Relaxed structures: amorphous Zr45Hf34Y21 oxynitride with 8% N

A learned potential made each cell by melting and quenching, and DFT then relaxed it at 0 K.

A cell of the glass, with its volume free (Hf12N5O59Y7Zr16), relaxed in r2SCAN+rVV10:
99
Lattice="10.6645 0 0 0 10.6645 0 0 0 10.6645" pbc="T T T"
Hf 0.86 10.095 0.155
O 5.607 6.728 0.284
Zr 4.062 8.361 0.498
O 2.767 6.823 0.561
Zr 8.956 7.543 0.567
Hf 6.837 2.165 0.82
O 8.6 3.603 0.895
O 10.592 6.16 0.899
O 5.277 0.994 0.995
O 0.482 3.271 1.005
O 2.391 0.765 1.125
Hf 6.907 5.08 1.143
Zr 2.372 2.777 1.68
O 7.822 8.819 1.672
N 10.455 0.132 1.829
O 1.998 8.974 1.811
O 3.232 4.624 1.882
O 7.918 1.096 2.14
O 8.219 6.272 2.142
O 4.991 8.956 2.104
Zr 9.736 2.247 2.181
Zr 1.254 7.054 2.274
O 6.486 3.513 2.6
O 5.6 5.897 2.627
Hf 6.451 7.74 2.887
Zr 8.913 9.927 3.022
Y 5.342 0.354 3.129
N 10.223 8.096 3.069
Hf 1.739 10.615 3.059
O 1.089 2.023 3.249
O 3.839 2.41 3.16
Zr 4.601 4.295 3.5
O 9.449 3.697 3.604
O 0.789 5.498 3.573
Zr 9.342 5.819 3.89
O 7.014 9.692 3.986
O 3.485 10.247 4.006
O 9.229 1.287 4.269
O 7.724 7.111 4.33
O 1.986 7.686 4.343
O 5.243 7.93 4.611
Y 7.407 3.133 4.674
O 3.42 5.317 4.801
O 0.905 10.412 4.9
O 6.021 1.364 5.014
Hf 0.248 2.367 5.141
Hf 0.076 8.542 5.147
O 5.527 4.123 5.334
O 8.256 4.972 5.429
Zr 3.54 8.556 5.418
Hf 1.578 5.701 5.516
N 8.961 9.107 5.732
O 10.354 6.613 5.753
Y 7.955 0.395 5.946
Zr 6.97 8.103 5.892
O 2.054 1.993 6
O 0.115 4.136 6.069
Y 4.262 1.473 6.384
O 10.287 1.281 6.723
O 2.779 7.096 6.69
O 3.305 10.115 6.664
Zr 4.481 5.333 6.778
O 7.809 2.441 6.991
O 6.421 9.769 6.995
O 5.479 7.21 7.061
Zr 1.392 0.189 7.2
O 2.402 4.792 7.153
Zr 9.099 5.211 7.213
O 0.834 8.845 7.211
O 8.063 7.027 7.409
O 4.422 3.44 7.769
O 6.51 5.022 7.866
Y 9.498 8.569 8.108
O 8.611 10.548 8.075
O 2.634 1.331 8.342
O 5.406 1.189 8.361
Zr 9.357 1.811 8.539
Hf 6.42 3.094 8.535
Hf 2.247 3.326 8.501
O 10.461 6.088 8.583
O 8.779 3.908 8.798
Y 1.918 7.023 8.799
O 4.189 6.153 8.903
Zr 6.397 6.787 8.923
Hf 6.772 10.341 8.933
O 0.352 3.017 9.011
O 0.284 0.348 9.14
O 7.708 8.465 9.575
N 7.579 1.546 9.71
O 1.899 4.959 9.766
O 5.189 9.377 9.799
O 2.591 9.331 9.906
Y 3.87 0.672 9.981
Hf 10.233 4.576 10.249
O 8.084 5.972 10.244
O 10.508 8.462 10.221
O 3.219 2.956 10.385
N 5.855 3.865 10.472
Zr 3.866 5.027 10.61

A cell of the glass, with its volume free (Hf12N5O59Y7Zr16), relaxed in r2SCAN+rVV10:
99
Lattice="10.8103 0 0 0 10.8103 0 0 0 10.8103" pbc="T T T"
Y 8.236 9.171 0.061
Y 5.837 4.375 0.185
Zr 6.603 1.454 0.265
O 8.716 7.044 0.318
O 0.681 7.627 0.426
O 5.18 10.393 0.359
O 10.666 4.53 0.529
N 0.22 1.58 0.79
O 10.181 9.866 0.869
O 3.091 1.295 1.017
O 3.358 8.023 1.132
O 8.619 2.299 1.41
Zr 3.259 10.153 1.446
O 7.768 0.068 1.509
O 7.894 4.699 1.638
Zr 1.821 2.922 1.689
O 5.559 5.998 1.713
O 6.865 8.486 1.693
O 5.717 2.561 1.753
Hf 7.523 6.618 1.985
Zr 9.703 0.683 2.178
O 2.442 4.97 2.221
Zr 0.435 8.553 2.23
Zr 3.722 6.545 2.517
O 0.25 3.583 2.837
O 1.661 10.132 2.806
Zr 6.4 10.129 2.849
O 10.009 7.051 2.87
Zr 8.922 3.711 3.084
O 4.461 10.454 3.157
O 2.92 2.273 3.331
Hf 0.657 5.528 3.387
O 1.83 7.312 3.352
O 9.7 9.601 3.431
Hf 4.925 2.325 3.681
O 9.425 1.773 3.882
O 7.619 6.67 3.976
O 6.674 0.994 4.068
O 4.6 4.155 4.349
O 4.475 7.036 4.344
O 9.759 5.013 4.405
O 6.996 9.113 4.433
O 7.385 3.522 4.459
Hf 8.972 8.123 4.601
Y 2.458 0.223 4.886
O 1.496 5.257 5.156
Y 6.222 5.363 5.196
Hf 8.06 1.799 5.349
O 1.306 2.002 5.55
N 4.295 1.581 5.569
O 0.014 7.577 5.581
Zr 5.427 8.747 5.72
O 3.489 9.177 5.722
Y 2.816 3.534 5.777
Y 2.44 7.232 5.779
O 9.249 0.517 6.426
O 0.837 10.445 6.489
O 9.297 3.075 6.617
Y 10.337 5.108 6.561
N 8.591 8.685 6.619
O 8.102 5.415 6.716
N 5.92 7.112 6.776
Hf 0.149 1.668 7.106
O 5.771 4.073 7.221
O 3.278 5.537 7.181
Zr 10.761 8.825 7.247
O 6.088 10.076 7.206
O 7.143 1.755 7.279
Zr 5.052 1.743 7.371
O 0.959 3.725 7.53
Zr 7.88 7.136 7.829
Hf 8.055 10.47 7.776
O 1.71 8.107 7.929
O 3.419 2.808 7.981
Zr 7.726 3.774 8.017
Hf 4.978 5.966 8.235
O 9.916 6.906 8.266
O 4.161 0.206 8.463
O 1.386 1.174 8.691
Zr 2.359 4.394 8.886
O 9.742 9.736 8.941
O 9.747 1.566 9.088
O 9.44 4.472 9.053
O 6.791 5.538 9.144
O 7.07 8.477 9.13
O 4.288 7.867 9.161
Hf 5.336 9.607 9.257
O 1.472 6.069 9.503
O 7.163 0.082 9.599
Zr 3.122 1.399 9.79
O 5.099 2.231 9.935
O 4.13 5.114 9.851
Hf 2.329 7.966 9.911
O 7.524 3.017 10.034
Hf 0.272 0.147 10.081
Zr 10.324 6.126 10.206
N 2.156 10.007 10.38
O 2.248 3.227 10.486
Hf 9.621 2.985 10.559

A cell of the glass, with its volume free (Hf12N6O59Y8Zr16), relaxed in r2SCAN+rVV10:
101
Lattice="11.0036 0 0 0 11.0036 0 0 0 11.0036" pbc="T T T"
Zr 4.01 1.458 0.061
Zr 9.842 4.997 0.185
Zr 7.587 8.094 0.164
O 7.905 10.164 0.159
Zr 9.46 0.431 0.392
O 0.732 5.975 0.403
O 0.356 3.493 0.632
O 10.986 10.092 0.606
O 8.025 3.977 0.895
O 5.727 9.143 1.023
O 2.572 2.443 1.15
Hf 1.999 4.499 1.233
O 6.665 6.638 1.211
Hf 3.604 9.176 1.169
Hf 1.277 0.731 1.509
O 7.86 1.389 1.516
Zr 5.781 4.842 1.465
O 2.582 7.399 1.481
Y 0.255 7.947 1.456
O 8.84 8.253 1.734
Zr 6.354 10.901 1.759
O 4.34 0.235 1.941
O 10.395 1.228 1.95
O 3.926 5.116 2.086
O 9.776 5.84 2.071
O 1.939 9.947 2.199
O 5.786 2.836 2.298
Hf 8.063 6.749 2.898
Hf 7.72 2.964 3.142
O 1.591 4.978 3.128
O 7.028 4.968 3.115
O 4.034 8.646 3.197
O 1.545 1.364 3.374
Zr 2.851 6.704 3.47
O 0.814 7.369 3.641
O 9.64 3.583 3.665
Zr 10.707 5.32 3.962
O 9.611 10.062 3.978
O 6.381 10.361 4.013
Y 2.96 10.885 4.008
Y 4.424 3.238 4.085
O 6.62 7.516 4.143
O 8.299 1.363 4.154
Y 10.521 1.546 4.175
N 9.331 6.802 4.538
O 3.984 5.262 4.736
Zr 5.245 8.839 4.79
O 6.466 3.031 4.878
Zr 10.47 8.609 4.973
O 1.303 9.751 4.984
O 3.625 1.648 5.221
O 3.28 7.556 5.31
Zr 8.208 10.787 5.395
O 0.353 4.81 5.744
O 3.909 10.069 5.891
Y 7.674 7.011 6.027
O 10.017 0.566 6.059
O 8.675 8.951 6.223
Zr 4.354 6.095 6.543
Zr 2.203 8.937 6.562
O 5.625 7.941 6.691
Zr 6.926 3.252 6.834
N 6.383 5.255 6.853
O 0.286 8.214 6.888
O 8.973 3.257 6.993
O 7.563 0.614 7.311
Y 3.772 0.912 7.288
Hf 10.493 4.577 7.47
O 5.139 2.593 7.621
O 9.024 6.201 7.592
O 3.32 4.901 7.719
O 0.657 2.806 7.797
O 3.241 7.609 7.83
O 2.043 10.48 7.945
Y 9.83 1.375 7.976
O 5.101 10.391 8.434
O 0.471 6.083 8.504
Hf 10.206 7.664 8.611
Hf 7.213 5.709 8.839
Hf 4.953 8.306 8.763
O 10.089 9.953 8.902
Hf 4.575 4.03 9.002
N 6.946 3.794 9.099
Zr 6.948 10.783 9.139
O 6.967 8.694 9.2
O 3.154 2.139 9.299
N 5.282 6.211 9.324
O 10.22 3.891 9.479
Y 2.318 6.598 9.648
Hf 1.161 2.969 9.717
Zr 0.988 10.164 9.652
O 8.457 1.366 9.793
O 0.74 8.191 9.962
O 0.282 1.162 10.144
O 2.65 4.482 10.248
N 8.877 6.708 10.168
O 3.62 8.484 10.256
N 5.917 0.835 10.706
Hf 7.093 2.584 10.754
O 2.625 10.889 10.941
O 5.104 3.445 10.955

A cell of the glass, with its volume free (Hf12N5O59Y7Zr16), relaxed in r2SCAN+rVV10:
99
Lattice="10.8989 0 0 0 10.8989 0 0 0 10.8989" pbc="T T T"
O 6.187 6.244 0.058
Zr 10.509 7.432 0.095
O 2.524 1.251 0.184
O 10.027 0.97 0.276
O 5.764 3.701 0.328
O 4.406 9.43 0.346
O 3.404 6.635 0.497
Zr 6.755 1.887 0.734
O 7.464 8.522 0.717
O 0.509 3.529 0.785
O 3.225 4.012 1.055
O 7.826 0.229 1.194
Zr 4.86 5.38 1.332
O 9.474 5.888 1.275
Hf 3.491 0.021 1.376
O 4.786 1.662 1.356
O 1.102 6.322 1.427
O 10.025 9.069 1.439
O 8.506 3.173 1.524
O 2.081 9.589 1.978
Hf 2.53 7.552 2.155
Hf 9.277 1.337 2.285
O 4.721 7.238 2.533
O 0.376 1.102 2.59
Y 1.758 2.9 2.555
Zr 8.084 8.983 2.563
O 5.794 4.433 2.837
Hf 0.341 9.984 3.029
N 6.856 1.814 3.056
N 3.189 0.963 3.207
Y 10.398 6.208 3.339
Hf 7.603 3.733 3.365
Zr 4.832 2.338 3.47
O 8.59 7.458 3.541
O 0.722 8.052 3.518
O 9.187 10.552 3.477
O 2.527 6.401 3.801
O 6.48 9.541 3.779
O 9.175 2.412 4.032
O 3.302 3.679 3.998
O 0.615 4.167 3.98
Hf 5.219 8.056 4.288
O 8.85 4.94 4.504
N 3.534 8.997 4.749
O 1.066 10.172 4.913
Hf 3.252 0.128 5.034
Y 7.25 0.447 5.002
O 6.596 3.702 5.197
Zr 2.277 4.992 5.228
N 4.968 1.314 5.319
Hf 10.188 3.476 5.42
Zr 1.708 8.055 5.433
O 5.947 6.735 5.559
O 0.46 6.354 5.715
Zr 7.424 5.542 6.128
O 9.563 9.663 6.135
O 1.977 1.191 6.178
O 3.08 6.651 6.324
O 10.079 1.668 6.353
Hf 5.417 2.967 6.676
O 0.968 3.913 6.652
O 3.583 4.064 6.695
O 6.756 9.918 6.674
Zr 0.214 10.812 6.831
O 9.072 4.21 6.961
O 8.552 6.995 7.009
O 6.851 1.651 7.269
O 1.276 8.974 7.26
Zr 8.379 8.995 7.521
Zr 2.211 2.573 7.589
N 6.152 4.772 7.639
Y 10.328 5.864 7.84
Hf 4.178 5.859 7.854
O 3.915 10.163 8.036
Y 8.826 2.161 8.147
Zr 5.627 0.062 8.192
O 4.198 2.077 8.215
O 9.286 10.846 8.407
O 1.045 1.015 8.517
O 2.377 6.233 8.81
O 4.832 7.512 8.808
Y 2.675 8.537 8.94
O 6.875 9.556 9.242
O 10.372 3.171 9.295
O 9.523 8.208 9.352
O 2.17 3.34 9.542
O 8.52 5.452 9.495
O 4.34 4.665 9.575
Hf 6.671 4.733 9.626
O 5.693 1.153 10.012
O 7.786 3 9.984
O 0.134 5.674 9.953
Zr 0.659 1.887 10.322
Zr 4.081 2.68 10.332
Zr 5.821 8.248 10.491
O 1.279 8.361 10.549
Y 8.864 10.08 10.457
Hf 2.054 5.261 10.598
Zr 9.538 4.307 10.886

A cell of the glass, with its volume free (Hf12N5O59Y7Zr16), relaxed in r2SCAN+rVV10:
99
Lattice="10.8608 0 0 0 10.8608 0 0 0 10.8608" pbc="T T T"
O 7.355 3.326 0.163
O 8.432 8.488 0.332
O 4.767 10.064 0.283
O 0.279 8.936 0.363
O 7.517 0.587 0.531
Zr 2.395 4.233 0.527
O 5.085 7.25 0.572
O 10.633 5.14 0.676
N 4.463 4.485 0.793
Zr 10.14 7.123 0.94
Y 9.618 10.51 0.864
Zr 9.411 3.534 1.061
O 2.216 0.256 1.246
O 4.898 1.61 1.27
Zr 6.985 7.352 1.337
O 2.27 6.04 1.525
Hf 6.05 10.767 1.693
N 10.197 1.789 1.786
Y 2.06 8.905 1.795
Y 6.062 3.286 2.1
Hf 4.199 6.15 2.127
O 8.624 6.531 2.172
O 1.531 3.62 2.318
O 0.447 7.398 2.496
Zr 1.373 1.538 2.687
N 8.22 3.548 2.738
O 6.199 5.772 2.677
N 6.611 8.889 2.753
O 3.757 8.023 2.939
O 8.925 10.434 2.9
O 6.738 1.245 3.307
Hf 1.106 5.6 3.343
O 1.05 10.306 3.253
O 4.585 10.654 3.429
Hf 8.872 1.615 3.522
Zr 8.031 5.299 3.836
O 3.234 5.424 3.76
O 5.081 3.281 4.077
O 10.013 5.458 4.142
Hf 5.078 8.899 4.144
O 2.944 1.865 4.165
O 0.07 1.516 4.331
Hf 8.212 9.183 4.306
Hf 5.054 1.345 4.646
Zr 3.286 3.816 4.926
O 1.215 3.997 4.926
O 1.259 6.803 4.948
O 7.852 7.218 4.936
O 10.062 8.694 5.048
O 9.016 2.852 5.149
Zr 0.3 10.38 5.061
O 8.976 0.106 5.333
O 6.658 9.697 5.52
O 7 4.854 5.665
O 4.588 7.662 5.691
O 1.99 9.383 5.776
Zr 0.092 2.857 6.03
Y 10.059 6.732 5.988
O 6.529 1.804 6.188
Zr 2.583 7.348 6.278
O 4.333 0.388 6.351
O 3.079 5.369 6.45
O 1.011 0.909 6.705
O 3.992 3.018 6.69
Hf 7.914 3.418 6.722
Y 6.373 6.764 6.684
O 9.757 4.404 6.974
Zr 7.816 10.846 7.016
Hf 2.662 10.543 7.299
O 8.903 1.724 7.633
O 0.905 7.077 7.602
O 8.39 6.565 7.652
Hf 5.153 1.803 7.848
O 1.164 3.389 7.82
O 8.782 9.386 7.93
O 3.132 8.605 8.025
Zr 3.159 4.377 8.175
O 6.802 3.352 8.461
O 6.276 8.254 8.57
O 6.65 0.639 8.655
N 4.711 5.907 8.709
O 3.711 0.654 8.791
Y 10.661 5.021 8.941
O 1.265 10.31 8.872
Y 0.46 1.564 9.053
Hf 8.214 7.859 9.123
O 4.408 3.124 9.289
Zr 1.143 8.373 9.31
Zr 4.51 7.822 9.53
O 1.925 5.155 9.626
Hf 8.014 1.799 9.699
O 10.213 7.138 9.671
O 9.603 0.58 9.842
O 9.711 3.192 9.817
Zr 5.869 4.673 9.978
O 7.307 6.202 10.342
O 2.664 8.09 10.526
O 1.992 2.352 10.559
Zr 3.595 0.903 10.825

A cell of the glass, with its volume free (Hf12N5O60Y9Zr15), relaxed in r2SCAN+rVV10:
101
Lattice="10.9074 0 0 0 10.9074 0 0 0 10.9074" pbc="T T T"
O 6.486 7.586 0.02
O 2.011 10.048 0.049
O 7.986 1.488 0.258
O 4.674 0.164 0.47
O 2.362 4.549 0.474
Zr 9.563 5.502 0.55
O 2.647 1.872 0.747
Zr 0.932 3.098 0.802
O 9.866 10.08 0.842
O 9.636 7.405 1.071
Hf 4.036 3.491 1.154
O 1.764 7.369 1.233
O 9.19 3.45 1.333
O 7.66 5.633 1.295
O 6.95 9.658 1.474
Hf 9.418 1.004 1.633
O 5.698 2.412 1.601
O 5.223 5.093 1.72
Zr 7.608 7.782 1.828
Hf 2.895 10.828 1.765
O 0.247 4.784 2.038
Zr 7.258 3.6 2.162
Zr 10.642 8.892 2.363
Y 5.921 0.394 2.64
O 0.153 2.104 2.553
Hf 1.832 5.921 2.61
O 4.254 9.835 2.832
O 2.949 4.019 2.912
N 1.512 9.832 2.852
O 7.909 1.639 2.976
O 2.63 1.253 3.288
O 6.27 7.37 3.342
O 8.975 8.055 3.393
N 9.945 10.694 3.361
O 0.589 7.373 3.663
Hf 5.19 5.632 3.787
O 6.662 4.287 3.882
O 3.3 6.624 3.882
Zr 10.667 3.612 3.962
O 9.25 5.016 4.023
Zr 0.884 0.434 4.105
O 7.03 10.176 4.255
O 4.98 1.61 4.41
Y 2.991 8.841 4.403
Hf 3.341 2.68 4.605
O 1.043 5.101 4.633
Hf 8.57 0.504 4.695
Zr 9.857 6.691 4.757
O 1.096 2.44 5.144
Hf 6.611 8.436 5.135
O 9.329 2.438 5.154
N 4.243 4.466 5.324
O 1.636 10.197 5.567
O 5.623 6.672 5.73
O 8.324 7.577 5.748
O 4.754 9.353 5.766
Hf 2.636 5.678 5.913
O 9.634 10.503 6.187
O 7.301 0.939 6.292
Y 5.08 0.698 6.407
O 2.559 7.635 6.387
O 3.146 1.925 6.515
O 7.845 4.924 6.844
O 10.528 6.716 6.847
Zr 8.237 2.903 6.877
Hf 5.753 4.88 6.902
Y 0.463 9.034 6.985
Zr 1.275 2.33 7.319
O 1.643 4.51 7.301
O 6.783 8.916 7.273
O 6.148 2.982 7.402
O 3.92 5.651 7.63
Y 4.601 7.889 7.573
O 10.195 3.435 7.818
Zr 8.137 10.545 7.783
Y 8.201 7.154 7.884
O 1.052 0.53 8.233
Hf 10.883 5.344 8.345
O 4.803 0.763 8.547
N 8.443 1.59 8.508
O 6.227 6.249 8.502
O 9.49 9.177 8.463
O 1.224 8.7 8.935
O 2.147 2.784 9.138
Zr 3.019 4.715 9.285
O 1.492 6.161 9.382
O 9.376 6.14 9.463
O 4.115 8.952 9.473
O 7.022 10.46 9.513
Y 2.996 0.714 9.595
Y 6.236 1.965 9.678
Y 10.876 10.278 9.883
Hf 9.152 2.744 9.999
N 4.747 3.813 10.134
O 7.534 4.014 10.117
O 3.993 6.422 10.212
O 10.747 4.163 10.264
Zr 2.441 7.852 10.291
Zr 5.978 5.575 10.487
Zr 5.794 9.528 10.617
O 10.694 1.55 10.844
